Relaxed structures: P-3m1 BaMg2As2(0001) on Fd-3m Ge(111)

3 cells of BaMg2As2(0001) on 4 of Ge(111), with [01-10] along [10-1]; the film is strained by +3.4% and +3.4% in the plane and −1.8% along its normal. The learned potential PET-MAD placed the film on the substrate, for up to three pairs of terminations. DFT then relaxed up to 6 Å on each side of the interface, with the rest of the substrate held and the rest of the film rigid, and the same atoms of each slab alone.

The interface (18 As, 9 Ba, 56 Ge, 4 H and 18 Mg atoms), relaxed in r2SCAN+rVV10:
105
Lattice="8.0016 0 0 -4.0008 6.9296 0 0 0 60.48" pbc="T T F"
H 2.011 1.156 7.677
H 6.012 1.156 7.677
H 0.01 4.621 7.677
H 4.011 4.621 7.677
Ge 2.009 1.157 9.218
Ge 6.01 1.157 9.218
Ge 0.009 4.622 9.218
Ge 4.01 4.622 9.218
Ge 0.008 2.312 9.998
Ge 4.009 2.312 9.998
Ge -1.992 5.776 9.998
Ge 2.008 5.776 9.998
Ge 0.007 2.311 12.443
Ge 4.008 2.311 12.443
Ge -1.993 5.775 12.443
Ge 2.008 5.775 12.443
Ge 0.007 0.001 13.265
Ge 4.008 0.001 13.265
Ge -1.993 3.465 13.265
Ge 2.007 3.465 13.265
Ge 0 0 15.714
Ge 4.001 0 15.714
Ge -2 3.465 15.714
Ge 2 3.465 15.714
Ge 2 1.155 16.53
Ge 6.001 1.155 16.53
Ge 0 4.62 16.53
Ge 4.001 4.62 16.53
Ge 2 1.155 18.98
Ge 6.001 1.155 18.98
Ge 0 4.62 18.98
Ge 4.001 4.62 18.98
Ge 0 2.31 19.797
Ge 4.001 2.31 19.797
Ge -2 5.775 19.797
Ge 2 5.775 19.797
Ge 0 2.31 22.247
Ge 4.001 2.31 22.247
Ge -2 5.775 22.247
Ge 2 5.775 22.247
Ge 0 0 23.064
Ge 4.001 0 23.064
Ge -2 3.465 23.064
Ge 2 3.465 23.064
Ge 3.986 0.018 25.52
Ge -1.986 3.476 25.52
Ge 1.995 3.465 25.544
Ge 3.999 6.912 25.524
Ge 5.991 1.166 26.293
Ge -0.005 4.65 26.342
Ge 1.976 1.155 26.36
Ge 4.006 4.608 26.352
Ge 6.033 1.14 28.751
Ge 1.985 1.163 28.842
Ge 0.037 4.608 28.809
Ge 3.993 4.596 28.829
Ge -0.024 2.305 29.641
Ge 4.037 2.283 29.582
Ge 2.003 5.797 29.623
Ge -1.99 5.76 29.693
Mg 3.428 1.328 32.046
Mg 3.108 5.802 32.048
Mg -0.591 3.28 32.054
As -2.016 5.782 32.229
As 1.993 3.466 32.938
As 5.972 1.165 33.014
Ba 0.66 1.15 34.848
Ba 4.656 3.497 34.846
Ba 0.631 5.773 34.843
As 3.314 1.161 36.904
As -0.686 3.471 36.904
As 3.314 5.781 36.904
Mg 5.981 1.16 37.69
Mg 1.98 3.47 37.69
Mg -2.021 5.78 37.69
Mg 3.312 1.159 39.574
Mg -0.689 3.469 39.574
Mg 3.312 5.779 39.574
As 5.98 1.159 40.36
As 1.979 3.469 40.36
As -2.021 5.779 40.36
Ba 0.646 1.16 42.426
Ba 4.647 3.47 42.426
Ba 0.646 5.779 42.426
As 3.314 1.161 44.491
As -0.686 3.471 44.491
As 3.314 5.781 44.491
Mg 5.981 1.16 45.276
Mg 1.98 3.47 45.276
Mg -2.021 5.78 45.276
Mg 3.312 1.159 47.161
Mg -0.689 3.469 47.161
Mg 3.312 5.779 47.161
As 5.98 1.159 47.947
As 1.979 3.469 47.947
As -2.021 5.779 47.947
Ba 0.644 1.162 49.996
Ba 4.645 3.472 49.996
Ba 0.644 5.782 49.996
As 3.307 1.158 52.134
As -0.694 3.468 52.134
As 3.307 5.778 52.134
Mg 5.973 1.159 52.663
Mg 1.973 3.469 52.663
Mg -2.028 5.779 52.663

The strained slab of P-3m1 BaMg2As2(0001) alone (18 As, 9 Ba and 18 Mg atoms), relaxed in r2SCAN+rVV10:
45
Lattice="8.0016 0 0 -4.0008 6.9296 0 0 0 33.6" pbc="T T F"
Mg 3.321 1.167 6.564
Mg -0.68 3.477 6.564
Mg 3.321 5.787 6.564
As 5.988 1.163 7.091
As 1.988 3.473 7.091
As -2.013 5.783 7.091
Ba 0.654 1.166 9.228
Ba 4.655 3.476 9.228
Ba 0.654 5.785 9.228
As 3.322 1.167 11.277
As -0.679 3.477 11.277
As 3.322 5.787 11.277
Mg 5.989 1.166 12.063
Mg 1.988 3.476 12.063
Mg -2.013 5.786 12.063
Mg 3.32 1.165 13.947
Mg -0.681 3.475 13.947
Mg 3.32 5.785 13.947
As 5.988 1.166 14.733
As 1.987 3.475 14.733
As -2.014 5.785 14.733
Ba 0.654 1.166 16.799
Ba 4.655 3.476 16.799
Ba 0.654 5.786 16.799
As 3.322 1.167 18.864
As -0.679 3.477 18.864
As 3.322 5.787 18.864
Mg 5.989 1.166 19.649
Mg 1.988 3.476 19.649
Mg -2.013 5.786 19.649
Mg 3.32 1.165 21.534
Mg -0.681 3.475 21.534
Mg 3.32 5.785 21.534
As 5.988 1.166 22.32
As 1.987 3.475 22.32
As -2.014 5.785 22.32
Ba 0.652 1.168 24.369
Ba 4.653 3.478 24.369
Ba 0.652 5.788 24.369
As 3.315 1.164 26.507
As -0.686 3.474 26.507
As 3.315 5.784 26.507
Mg 5.981 1.165 27.037
Mg 1.98 3.475 27.037
Mg -2.02 5.785 27.037
